Relaxed structures from a DFT study of Mg in place of Al at the 180° domain wall on (21-30) in wurtzite AlN

They can include metastable forms and reference structures, such as a clean host or a free molecule. Learned potentials proposed many of the starting structures, and made any amorphous part.

The defect with the wall at one place (Al107MgN108, charge -1), relaxed in r2SCAN+rVV10:
216
Lattice="9.8285 0 0 0 8.3758 0 -0.0001 2.9919 28.0527" pbc="T T T"
N 2.594 0.244 0.388
N 7.507 0.245 0.389
Al 4.518 0.256 0.385
Al 9.431 0.256 0.39
N 0.136 2.026 0.734
Al 2.061 2.013 0.729
N 5.05 2.026 0.732
Al 6.974 2.014 0.729
N 2.591 5.636 1.426
Al 4.519 5.639 1.428
N 7.504 5.637 1.426
Al 9.432 5.639 1.43
Al 2.043 7.419 1.739
Al 6.957 7.419 1.74
N 0.149 7.425 1.755
N 5.063 7.425 1.753
N 2.604 2.641 2.442
Al 4.501 2.639 2.433
N 7.518 2.642 2.442
Al 9.415 2.64 2.434
N 0.147 4.429 2.788
Al 2.045 4.434 2.777
N 5.061 4.429 2.787
Al 6.959 4.434 2.777
N 2.6 8.024 3.474
Al 4.502 8.026 3.476
N 7.514 8.024 3.475
Al 9.416 8.026 3.477
N 0.143 1.443 3.821
Al 2.046 1.441 3.819
N 5.057 1.443 3.821
Al 6.96 1.442 3.82
N 2.601 5.03 4.509
Al 4.502 5.029 4.511
N 7.515 5.03 4.509
Al 9.417 5.029 4.511
N 0.143 6.824 4.852
Al 2.047 6.825 4.851
N 5.057 6.824 4.852
Al 6.961 6.826 4.852
N 2.6 2.04 5.546
Al 4.504 2.039 5.547
N 7.514 2.041 5.546
Al 9.418 2.039 5.547
N 0.143 3.834 5.889
Al 2.045 3.835 5.887
N 5.058 3.834 5.889
Al 6.959 3.835 5.888
N 2.601 7.422 6.577
Al 4.503 7.424 6.579
N 7.514 7.422 6.577
Al 9.417 7.424 6.579
N 0.143 0.841 6.924
Al 2.045 0.839 6.923
N 5.057 0.841 6.925
Al 6.959 0.839 6.923
N 2.604 4.435 7.611
Al 4.502 4.431 7.622
N 7.518 4.436 7.612
Al 9.417 4.431 7.621
N 0.147 6.224 7.953
Al 2.044 6.226 7.965
N 5.061 6.223 7.955
Al 6.958 6.226 7.965
N 2.606 1.439 8.646
N 7.52 1.44 8.646
Al 4.5 1.446 8.661
Al 9.415 1.446 8.66
N 0.134 3.228 8.97
Al 2.062 3.225 8.97
N 5.048 3.228 8.973
Al 6.976 3.226 8.971
N 2.594 6.838 9.664
N 7.506 6.84 9.664
Al 4.518 6.851 9.669
Al 9.431 6.852 9.665
N 0.137 8.62 10.01
Al 2.061 8.608 10.014
N 5.05 8.62 10.012
Al 6.974 8.609 10.014
Al 0.237 3.846 10.782
N 2.162 3.834 10.768
Al 5.152 3.846 10.785
N 7.076 3.834 10.769
Al 2.696 5.603 11.125
N 4.62 5.616 11.113
Al 7.609 5.604 11.125
N 9.534 5.617 11.104
Al 0.235 9.229 11.826
N 2.164 9.226 11.809
Al 5.15 9.229 11.829
N 7.077 9.227 11.809
Al 2.71 2.633 12.139
N 4.605 2.639 12.137
Al 7.625 2.634 12.139
N 9.519 2.638 12.13
Al 0.254 6.23 12.818
N 2.151 6.232 12.82
Al 5.166 6.229 12.831
N 7.061 6.232 12.821
Al 2.708 8.023 13.177
N 4.605 8.018 13.172
Al 7.622 8.023 13.176
N 9.52 8.015 13.164
Al 0.247 3.24 13.873
N 2.15 3.237 13.858
Al 5.165 3.24 13.878
N 7.066 3.239 13.86
Al 2.703 5.032 14.218
N 4.605 5.033 14.201
Al 7.624 5.034 14.217
N 9.524 5.039 14.174
Al 0.249 8.611 14.906
N 2.151 8.617 14.894
Al 5.162 8.618 14.913
N 7.062 8.618 14.893
N 4.604 2.037 15.238
N 9.523 2.019 15.22
Al 2.701 2.038 15.252
Al 7.622 2.036 15.252
Al 0.242 5.62 15.928
N 2.154 5.631 15.929
Al 5.16 5.632 15.94
N 7.053 5.64 15.922
Al 2.696 7.423 16.293
N 4.6 7.427 16.282
Al 7.62 7.424 16.29
N 9.523 7.425 16.279
Al 0.242 2.649 16.958
N 2.154 2.636 16.966
Al 5.159 2.635 16.979
N 7.051 2.624 16.967
N 9.482 4.392 17.179
Al 2.711 4.436 17.335
N 4.624 4.43 17.304
Al 7.625 4.426 17.305
Al 0.239 8.04 18.031
N 2.151 8.024 18.012
Al 5.159 8.029 18.017
N 7.053 8.028 18.001
Al 2.693 9.819 18.362
N 4.597 9.822 18.36
Al 7.623 9.818 18.358
N 9.524 9.844 18.35
Mg 0.209 5.028 19.05
N 2.273 5.028 19.051
Al 5.149 5.03 19.053
N 7.074 5.027 19.051
Al 2.709 6.813 19.395
N 4.623 6.842 19.403
Al 7.625 6.842 19.401
N 9.483 6.963 19.426
Al 0.237 10.411 20.109
N 2.15 10.408 20.095
Al 5.16 10.409 20.091
N 7.054 10.395 20.09
Al 2.709 3.838 20.424
Al 7.625 3.819 20.447
N 9.482 3.743 20.549
N 4.624 3.823 20.451
Al 0.242 7.43 21.122
N 2.154 7.421 21.134
Al 5.159 7.425 21.129
N 7.051 7.422 21.146
Al 2.698 9.216 21.47
N 4.601 9.218 21.484
Al 7.626 9.212 21.472
N 9.524 9.211 21.51
Al 0.242 4.41 22.171
N 2.154 4.427 22.175
Al 5.16 4.429 22.166
N 7.053 4.433 22.185
Al 2.698 6.222 22.503
N 4.601 6.224 22.518
Al 7.622 6.222 22.505
N 9.523 6.219 22.522
Al 0.245 9.82 23.209
N 2.151 9.816 23.213
Al 5.161 9.817 23.199
N 7.064 9.818 23.211
Al 2.705 3.235 23.541
Al 7.625 3.237 23.544
N 4.606 3.233 23.56
N 9.523 3.232 23.59
Al 0.247 6.822 24.231
N 2.151 6.822 24.246
Al 5.163 6.823 24.23
N 7.065 6.822 24.247
Al 2.707 8.615 24.575
N 4.609 8.617 24.592
Al 7.623 8.616 24.575
N 9.523 8.615 24.6
Al 0.252 3.832 25.289
N 2.151 3.837 25.285
Al 5.164 3.831 25.276
N 7.061 3.837 25.285
Al 2.709 5.627 25.619
N 4.607 5.625 25.625
Al 7.624 5.626 25.62
N 9.521 5.626 25.631
Al 0.253 9.222 26.316
N 2.149 9.216 26.316
Al 5.168 9.222 26.312
N 7.062 9.217 26.316
Al 2.694 11.002 26.625
N 4.622 11.004 26.644
Al 7.608 11.003 26.626
N 9.537 11.004 26.653
N 2.163 6.239 27.337
N 7.076 6.24 27.337
Al 0.238 6.254 27.326
Al 5.152 6.253 27.323
Al 2.695 8.01 27.667
N 4.619 8.022 27.682
Al 7.609 8.01 27.667
N 9.533 8.022 27.685

The defect with the wall at one place (Al107MgN108, charge -1), relaxed in r2SCAN+rVV10:
216
Lattice="9.8285 0 0 0 8.3758 0 -0.0001 2.9919 28.0527" pbc="T T T"
N 2.592 0.244 0.371
N 7.506 0.244 0.37
Al 4.516 0.256 0.387
Al 9.431 0.256 0.384
N 0.134 2.027 0.705
Al 2.059 2.014 0.727
N 5.048 2.027 0.715
Al 6.972 2.013 0.727
N 2.591 5.637 1.411
Al 4.518 5.639 1.431
N 7.504 5.636 1.41
Al 9.433 5.639 1.428
N 0.149 7.424 1.732
Al 2.043 7.42 1.741
N 5.063 7.425 1.739
Al 6.958 7.419 1.741
N 2.607 2.642 2.422
Al 4.502 2.639 2.433
N 7.516 2.642 2.422
Al 9.414 2.64 2.42
N 0.148 4.425 2.765
Al 2.046 4.433 2.778
N 5.063 4.429 2.774
Al 6.96 4.433 2.779
N 2.602 8.024 3.462
Al 4.503 8.026 3.48
N 7.518 8.023 3.46
Al 9.421 8.026 3.475
N 0.144 1.449 3.776
Al 2.044 1.444 3.819
N 5.063 1.443 3.803
Al 6.965 1.442 3.82
N 2.606 5.028 4.495
Al 4.506 5.028 4.515
N 7.517 5.027 4.496
Al 9.419 5.021 4.508
N 0.145 6.806 4.822
N 5.064 6.823 4.84
Al 2.046 6.822 4.854
Al 6.967 6.824 4.854
Al 4.508 2.043 5.543
N 7.514 2.041 5.531
Al 9.425 2.03 5.531
N 2.616 2.05 5.524
N 0.145 3.836 5.881
Al 2.048 3.834 5.892
N 5.068 3.837 5.885
Al 6.972 3.833 5.895
N 2.617 7.411 6.569
Al 4.51 7.422 6.581
N 7.514 7.422 6.569
Al 9.426 7.435 6.56
N 0.186 0.803 6.782
Al 2.044 0.837 6.908
N 5.045 0.84 6.907
Al 6.957 0.847 6.937
N 2.615 4.439 7.603
Al 4.509 4.439 7.619
N 7.517 4.435 7.614
Al 9.429 4.45 7.633
Al 2.045 6.228 7.96
N 5.071 6.232 7.962
Al 6.975 6.23 7.964
N 0.144 6.254 7.952
N 2.594 1.438 8.653
Al 4.519 1.441 8.655
N 7.396 1.438 8.653
Mg 9.459 1.438 8.652
Al 6.959 3.223 8.997
Al 2.043 3.252 9.003
N 5.045 3.252 9.005
N 0.185 3.373 9.028
N 2.614 6.806 9.691
Al 4.508 6.819 9.693
N 7.518 6.819 9.696
Al 9.431 6.821 9.711
Al 2.043 8.605 10.049
Al 6.959 8.624 10.026
N 5.045 8.609 10.053
N 0.186 8.53 10.15
N 2.617 3.833 10.748
Al 4.509 3.835 10.731
N 7.514 3.832 10.736
Al 9.426 3.841 10.724
N 0.144 5.621 11.111
Al 2.042 5.623 11.073
N 5.067 5.629 11.086
Al 6.969 5.626 11.072
N 2.615 9.219 11.786
Al 4.508 9.215 11.768
N 7.514 9.213 11.777
Al 9.426 9.196 11.773
N 0.145 2.629 12.124
Al 2.046 2.632 12.107
N 5.067 2.635 12.12
Al 6.97 2.632 12.104
N 2.605 6.228 12.813
Al 4.507 6.227 12.801
N 7.517 6.226 12.815
Al 9.423 6.23 12.811
Al 2.043 8.023 13.146
Al 6.963 8.021 13.143
N 0.145 8.019 13.191
N 5.062 8.02 13.162
N 2.603 3.233 13.849
Al 4.505 3.234 13.831
N 7.517 3.232 13.848
Al 9.421 3.232 13.833
N 0.145 5.025 14.202
Al 2.045 5.026 14.177
N 5.059 5.027 14.194
Al 6.961 5.025 14.176
N 2.607 8.623 14.887
Al 4.503 8.617 14.878
N 7.517 8.623 14.887
Al 9.416 8.618 14.89
N 0.147 2.036 15.233
Al 2.044 2.037 15.222
N 5.061 2.035 15.227
Al 6.959 2.037 15.22
N 2.605 5.628 15.918
Al 4.5 5.633 15.914
N 7.519 5.627 15.918
Al 9.415 5.632 15.918
Al 2.059 7.413 16.228
N 5.046 7.415 16.245
Al 6.974 7.412 16.227
N 0.131 7.414 16.255
N 7.505 2.65 16.939
N 2.592 2.65 16.939
Al 4.516 2.663 16.925
Al 9.43 2.664 16.928
N 0.134 4.432 17.287
Al 2.059 4.42 17.269
N 5.049 4.432 17.283
Al 6.973 4.42 17.269
Al 0.237 8.034 18.044
N 2.161 8.023 18.044
Al 5.15 8.034 18.04
N 7.073 8.022 18.042
Al 2.694 9.792 18.384
N 4.618 9.805 18.387
Al 7.607 9.791 18.383
N 9.531 9.804 18.389
Al 0.235 5.042 19.084
N 2.163 5.039 19.081
Al 5.149 5.041 19.082
N 7.077 5.039 19.08
Al 2.711 6.821 19.394
N 4.605 6.827 19.408
Al 7.624 6.821 19.394
N 9.519 6.827 19.41
Al 0.253 10.418 20.089
N 2.15 10.419 20.097
Al 5.167 10.417 20.088
N 7.064 10.419 20.097
Al 2.709 3.836 20.432
N 4.607 3.831 20.441
Al 7.623 3.836 20.431
N 9.521 3.831 20.442
Al 0.252 7.428 21.131
N 2.154 7.426 21.129
Al 5.166 7.428 21.13
N 7.068 7.426 21.129
Al 2.708 9.219 21.474
N 4.61 9.221 21.475
Al 7.622 9.219 21.474
N 9.525 9.221 21.476
Al 0.251 4.432 22.166
N 2.153 4.432 22.164
Al 5.165 4.431 22.166
N 7.067 4.432 22.164
Al 2.707 6.228 22.506
N 4.61 6.226 22.507
Al 7.621 6.227 22.506
N 9.524 6.226 22.507
Al 0.25 9.818 23.202
N 2.153 9.819 23.201
Al 5.164 9.817 23.202
N 7.067 9.818 23.201
Al 2.708 3.238 23.542
N 4.61 3.237 23.544
Al 7.623 3.237 23.542
N 9.524 3.237 23.543
Al 0.251 6.826 24.233
N 2.153 6.824 24.232
Al 5.165 6.826 24.234
N 7.067 6.824 24.232
Al 2.709 8.617 24.578
N 4.611 8.619 24.579
Al 7.623 8.617 24.578
N 9.525 8.618 24.578
Al 0.251 3.833 25.276
N 2.15 3.838 25.266
Al 5.165 3.833 25.277
N 7.064 3.837 25.266
Al 2.71 5.628 25.619
N 4.607 5.626 25.61
Al 7.624 5.628 25.619
N 9.521 5.626 25.608
Al 0.253 9.224 26.314
N 2.148 9.218 26.301
Al 5.167 9.223 26.315
N 7.062 9.217 26.3
Al 2.692 11.004 26.626
N 4.62 11.006 26.627
Al 7.606 11.003 26.625
N 9.533 11.005 26.625
N 2.162 6.242 27.319
N 7.074 6.24 27.319
Al 0.237 6.254 27.32
Al 5.15 6.253 27.324
Al 2.694 8.011 27.669
N 4.617 8.022 27.667
Al 7.607 8.01 27.668
N 9.531 8.022 27.664

The defect with the wall at one place (Al107MgN108, charge -1), relaxed in r2SCAN+rVV10:
216
Lattice="9.8285 0 0 0 8.3758 0 -0.0001 2.9919 28.0527" pbc="T T T"
N 2.593 0.245 0.377
N 7.507 0.245 0.378
Al 4.517 0.256 0.384
Al 9.431 0.257 0.384
N 0.135 2.027 0.723
Al 2.059 2.014 0.728
N 5.049 2.027 0.723
Al 6.973 2.014 0.728
N 2.59 5.637 1.416
Al 4.518 5.639 1.427
N 7.504 5.637 1.416
Al 9.432 5.64 1.426
N 0.148 7.425 1.742
Al 2.043 7.419 1.737
N 5.062 7.425 1.743
Al 6.957 7.419 1.738
N 2.603 2.641 2.433
Al 4.501 2.639 2.433
N 7.517 2.641 2.433
Al 9.415 2.64 2.432
N 0.147 4.43 2.775
Al 2.045 4.434 2.775
N 5.061 4.429 2.777
Al 6.959 4.435 2.776
N 2.6 8.024 3.464
Al 4.502 8.025 3.475
N 7.514 8.024 3.465
Al 9.416 8.026 3.474
N 0.143 1.443 3.809
Al 2.046 1.441 3.818
N 5.058 1.443 3.811
Al 6.96 1.441 3.82
N 2.602 5.031 4.498
Al 4.503 5.029 4.51
N 7.515 5.031 4.499
Al 9.417 5.03 4.506
N 0.144 6.825 4.842
N 5.058 6.824 4.844
Al 2.047 6.825 4.85
Al 6.962 6.826 4.852
N 2.601 2.039 5.536
Al 4.505 2.038 5.547
N 7.516 2.04 5.538
Al 9.419 2.039 5.545
N 0.145 3.834 5.871
Al 2.046 3.835 5.884
N 5.059 3.834 5.878
Al 6.96 3.835 5.886
N 2.602 7.422 6.568
Al 4.504 7.423 6.58
N 7.515 7.422 6.57
Al 9.418 7.424 6.579
N 0.142 0.84 6.913
Al 2.043 0.839 6.922
N 5.06 0.84 6.916
Al 6.962 0.84 6.927
N 2.609 4.436 7.597
Al 4.504 4.43 7.618
N 7.518 4.435 7.601
Al 9.418 4.429 7.61
N 0.147 6.219 7.942
N 5.063 6.222 7.949
Al 2.044 6.223 7.962
Al 6.96 6.225 7.966
N 2.609 1.438 8.636
N 7.521 1.441 8.645
Al 4.5 1.444 8.659
Al 9.419 1.447 8.664
N 0.146 3.232 8.938
Al 2.067 3.226 8.965
N 5.045 3.227 8.962
Al 6.974 3.229 8.973
N 2.594 6.832 9.657
Al 4.514 6.846 9.671
N 7.509 6.838 9.66
Al 9.435 6.843 9.666
N 0.149 8.603 9.987
Al 2.065 8.604 10.009
N 5.047 8.616 10.005
Al 6.972 8.606 10.018
Al 0.233 3.837 10.766
N 2.167 3.833 10.758
N 7.057 3.848 10.76
Al 5.146 3.85 10.781
Al 2.684 5.601 11.129
N 4.609 5.62 11.119
Al 7.612 5.604 11.13
N 9.537 5.619 11.113
Al 0.232 9.239 11.802
N 2.172 9.223 11.801
Al 5.142 9.226 11.826
N 7.057 9.214 11.812
N 9.477 2.598 11.994
Al 2.716 2.636 12.146
N 4.619 2.636 12.125
Al 7.627 2.627 12.116
Al 0.243 6.247 12.845
N 2.149 6.232 12.831
Al 5.163 6.236 12.832
N 7.052 6.238 12.821
Al 2.696 8.025 13.175
N 4.595 8.023 13.182
Al 7.626 8.026 13.174
N 9.523 8.047 13.169
Mg 0.21 3.236 13.869
N 2.274 3.234 13.866
Al 5.151 3.239 13.875
N 7.076 3.234 13.869
Al 2.71 5.017 14.213
N 4.624 5.049 14.221
Al 7.626 5.047 14.221
N 9.483 5.17 14.243
Al 0.238 8.616 14.93
N 2.15 8.613 14.912
Al 5.161 8.613 14.912
N 7.055 8.6 14.909
Al 2.708 2.044 15.24
N 4.624 2.028 15.269
Al 7.625 2.024 15.265
N 9.483 1.948 15.365
Al 0.242 5.636 15.94
Al 5.159 5.63 15.947
N 2.154 5.626 15.952
N 7.051 5.628 15.965
Al 2.698 7.421 16.287
N 4.601 7.423 16.303
Al 7.626 7.418 16.29
N 9.524 7.416 16.327
Al 0.242 2.616 16.989
N 2.154 2.632 16.992
Al 5.16 2.635 16.984
N 7.053 2.638 17.003
Al 2.698 4.427 17.32
N 4.601 4.43 17.336
Al 7.621 4.428 17.323
N 9.523 4.425 17.34
Al 0.245 8.025 18.026
N 2.15 8.021 18.03
Al 5.161 8.022 18.016
N 7.063 8.023 18.029
Al 2.703 9.816 18.361
N 4.605 9.813 18.378
Al 7.623 9.817 18.364
N 9.523 9.813 18.407
Al 0.246 5.027 19.049
Al 5.162 5.029 19.049
N 2.15 5.03 19.064
N 7.064 5.03 19.065
Al 2.704 6.824 19.396
N 4.607 6.823 19.409
Al 7.62 6.824 19.397
N 9.522 6.822 19.416
Al 0.25 10.415 20.102
N 2.153 10.415 20.105
Al 5.162 10.414 20.09
N 7.063 10.415 20.105
Al 2.706 3.834 20.432
N 4.608 3.833 20.444
Al 7.62 3.834 20.433
N 9.523 3.834 20.45
Al 0.248 7.423 21.127
N 2.152 7.424 21.136
Al 5.163 7.423 21.124
N 7.066 7.424 21.136
Al 2.707 9.218 21.472
N 4.609 9.216 21.482
Al 7.621 9.218 21.472
N 9.523 9.216 21.491
Al 0.249 4.433 22.163
N 2.152 4.433 22.17
Al 5.163 4.431 22.16
N 7.066 4.433 22.17
Al 2.707 6.227 22.506
N 4.609 6.226 22.514
Al 7.621 6.227 22.506
N 9.524 6.226 22.518
Al 0.249 9.816 23.204
N 2.153 9.817 23.208
Al 5.163 9.816 23.2
N 7.067 9.817 23.208
Al 2.708 3.237 23.54
N 4.61 3.236 23.549
Al 7.622 3.236 23.54
N 9.524 3.236 23.551
Al 0.25 6.825 24.234
N 2.153 6.824 24.24
Al 5.165 6.825 24.232
N 7.067 6.824 24.24
Al 2.709 8.617 24.577
N 4.611 8.618 24.587
Al 7.623 8.617 24.577
N 9.525 8.618 24.589
Al 0.252 3.832 25.275
N 2.15 3.837 25.273
Al 5.166 3.832 25.274
N 7.064 3.837 25.273
Al 2.71 5.627 25.619
N 4.607 5.625 25.618
Al 7.624 5.627 25.619
N 9.522 5.625 25.619
Al 0.254 9.223 26.314
N 2.148 9.217 26.308
Al 5.168 9.223 26.313
N 7.062 9.217 26.308
Al 2.693 11.003 26.623
N 4.621 11.006 26.634
Al 7.607 11.003 26.624
N 9.535 11.006 26.634
N 2.162 6.24 27.327
N 7.076 6.24 27.328
Al 0.237 6.253 27.323
Al 5.151 6.253 27.323
Al 2.694 8.01 27.666
N 4.618 8.022 27.673
Al 7.608 8.01 27.666
N 9.532 8.022 27.673

The defect with the wall at one place (Al107MgN108, charge -1), relaxed in r2SCAN+rVV10:
216
Lattice="9.8285 0 0 0 8.3758 0 -0.0001 2.9919 28.0527" pbc="T T T"
N 2.592 0.244 0.377
N 7.506 0.245 0.377
Al 4.516 0.256 0.384
Al 9.43 0.257 0.384
N 0.134 2.027 0.723
Al 2.058 2.014 0.727
N 5.048 2.027 0.723
Al 6.972 2.014 0.727
N 2.589 5.637 1.416
Al 4.516 5.64 1.427
N 7.502 5.637 1.416
Al 9.43 5.64 1.426
N 0.146 7.425 1.742
Al 2.041 7.419 1.737
N 5.061 7.425 1.743
Al 6.955 7.419 1.738
N 2.602 2.642 2.432
Al 4.499 2.64 2.432
N 7.516 2.642 2.432
Al 9.413 2.64 2.431
N 0.145 4.43 2.775
Al 2.043 4.435 2.775
N 5.059 4.429 2.777
Al 6.957 4.435 2.775
N 2.598 8.024 3.464
Al 4.5 8.025 3.475
N 7.512 8.024 3.464
Al 9.414 8.026 3.474
N 0.141 1.443 3.808
Al 2.043 1.441 3.817
N 5.056 1.443 3.809
Al 6.958 1.441 3.818
N 2.599 5.031 4.499
Al 4.5 5.031 4.509
N 7.512 5.031 4.498
Al 9.414 5.031 4.506
N 0.141 6.825 4.843
N 5.055 6.825 4.844
Al 2.045 6.826 4.851
Al 6.959 6.827 4.851
N 2.599 2.039 5.534
Al 4.502 2.039 5.544
N 7.513 2.04 5.535
Al 9.416 2.039 5.543
N 0.142 3.833 5.871
Al 2.044 3.834 5.887
N 5.056 3.833 5.877
Al 6.958 3.835 5.886
N 2.599 7.424 6.571
Al 4.502 7.424 6.583
N 7.513 7.425 6.57
Al 9.417 7.424 6.581
N 0.14 0.843 6.911
Al 2.042 0.843 6.923
N 5.057 0.843 6.914
Al 6.96 0.844 6.925
N 2.6 4.43 7.601
Al 4.5 4.433 7.613
N 7.512 4.432 7.598
Al 9.415 4.432 7.604
N 0.141 6.221 7.944
Al 2.042 6.221 7.958
N 5.056 6.225 7.951
Al 6.958 6.224 7.958
N 2.603 1.443 8.636
N 7.517 1.445 8.642
Al 4.499 1.44 8.655
Al 9.419 1.439 8.66
N 0.146 3.237 8.96
Al 2.042 3.234 9.001
N 5.057 3.232 8.977
Al 6.953 3.238 8.997
N 2.605 6.816 9.673
Al 4.496 6.829 9.695
N 7.518 6.827 9.673
Al 9.416 6.824 9.693
N 0.146 8.595 9.983
Al 2.066 8.603 10.002
N 5.042 8.611 9.999
Al 6.972 8.61 10.009
N 2.601 3.844 10.693
Al 4.525 3.86 10.704
N 7.482 3.864 10.684
Al 9.417 3.854 10.683
N 0.134 5.628 11.044
N 5.042 5.635 11.047
Al 6.966 5.625 11.05
Al 2.055 5.609 11.053
Al 0.239 9.237 11.797
N 2.174 9.213 11.796
Al 5.146 9.229 11.82
N 7.058 9.207 11.806
N 9.501 2.582 12.018
N 4.64 2.627 12.139
Al 7.621 2.604 12.144
Al 2.702 2.614 12.171
N 2.169 6.232 12.847
N 7.064 6.244 12.843
Al 5.146 6.245 12.865
Al 0.231 6.254 12.874
Al 2.702 8.017 13.173
N 4.596 8.029 13.183
Al 7.631 8.019 13.171
N 9.525 8.048 13.17
Mg 0.217 3.237 13.865
N 2.272 3.233 13.871
Al 5.158 3.238 13.868
N 7.077 3.235 13.871
Al 2.714 5.016 14.208
N 4.623 5.043 14.224
Al 7.629 5.049 14.214
N 9.484 5.164 14.248
Al 0.242 8.619 14.931
N 2.154 8.613 14.911
Al 5.165 8.618 14.913
N 7.059 8.603 14.907
Al 2.712 2.042 15.244
N 4.626 2.03 15.27
Al 7.63 2.024 15.268
N 9.487 1.951 15.366
Al 0.246 5.635 15.943
N 2.157 5.625 15.952
Al 5.162 5.629 15.95
N 7.054 5.627 15.964
Al 2.7 7.42 16.286
N 4.604 7.423 16.301
Al 7.628 7.418 16.288
N 9.526 7.415 16.326
Al 0.244 2.616 16.99
N 2.156 2.632 16.995
Al 5.162 2.635 16.985
N 7.055 2.638 17.004
Al 2.7 4.427 17.321
N 4.603 4.43 17.338
Al 7.623 4.428 17.323
N 9.525 4.425 17.341
Al 0.247 8.025 18.025
N 2.152 8.021 18.03
Al 5.163 8.022 18.015
N 7.065 8.023 18.028
Al 2.705 9.815 18.363
N 4.607 9.813 18.378
Al 7.625 9.817 18.365
N 9.525 9.812 18.407
Al 5.164 5.029 19.05
Al 0.248 5.027 19.051
N 2.151 5.029 19.065
N 7.066 5.03 19.066
Al 2.706 6.824 19.396
N 4.609 6.823 19.409
Al 7.622 6.824 19.396
N 9.524 6.822 19.416
Al 0.251 10.414 20.103
N 2.155 10.415 20.106
Al 5.164 10.414 20.09
N 7.065 10.415 20.105
Al 2.707 3.834 20.433
N 4.61 3.833 20.445
Al 7.622 3.833 20.434
N 9.524 3.834 20.45
Al 0.25 7.423 21.128
N 2.153 7.424 21.136
Al 5.165 7.423 21.124
N 7.067 7.424 21.136
Al 2.708 9.218 21.472
N 4.61 9.216 21.483
Al 7.622 9.218 21.473
N 9.524 9.216 21.491
Al 0.25 4.432 22.163
N 2.153 4.433 22.171
Al 5.165 4.431 22.16
N 7.067 4.433 22.171
Al 2.708 6.226 22.506
N 4.61 6.226 22.514
Al 7.622 6.226 22.506
N 9.524 6.226 22.518
Al 0.25 9.816 23.205
N 2.154 9.817 23.209
Al 5.164 9.816 23.2
N 7.067 9.817 23.208
Al 2.709 3.236 23.54
N 4.61 3.236 23.55
Al 7.623 3.236 23.541
N 9.525 3.236 23.552
Al 0.251 6.825 24.234
N 2.153 6.823 24.24
Al 5.165 6.825 24.232
N 7.067 6.824 24.24
Al 2.71 8.616 24.577
N 4.611 8.618 24.587
Al 7.623 8.617 24.577
N 9.525 8.618 24.59
Al 0.251 3.832 25.275
N 2.15 3.837 25.273
Al 5.166 3.832 25.274
N 7.064 3.837 25.273
Al 2.71 5.627 25.619
N 4.607 5.625 25.617
Al 7.624 5.627 25.619
N 9.521 5.625 25.619
Al 0.253 9.223 26.315
N 2.148 9.217 26.308
Al 5.168 9.223 26.313
N 7.062 9.217 26.308
Al 2.693 11.003 26.624
N 4.621 11.006 26.634
Al 7.607 11.003 26.624
N 9.535 11.006 26.635
N 2.161 6.24 27.327
N 7.075 6.24 27.327
Al 0.236 6.253 27.323
Al 5.15 6.253 27.323
Al 2.693 8.01 27.666
N 4.617 8.022 27.673
Al 7.607 8.01 27.666
N 9.531 8.022 27.673
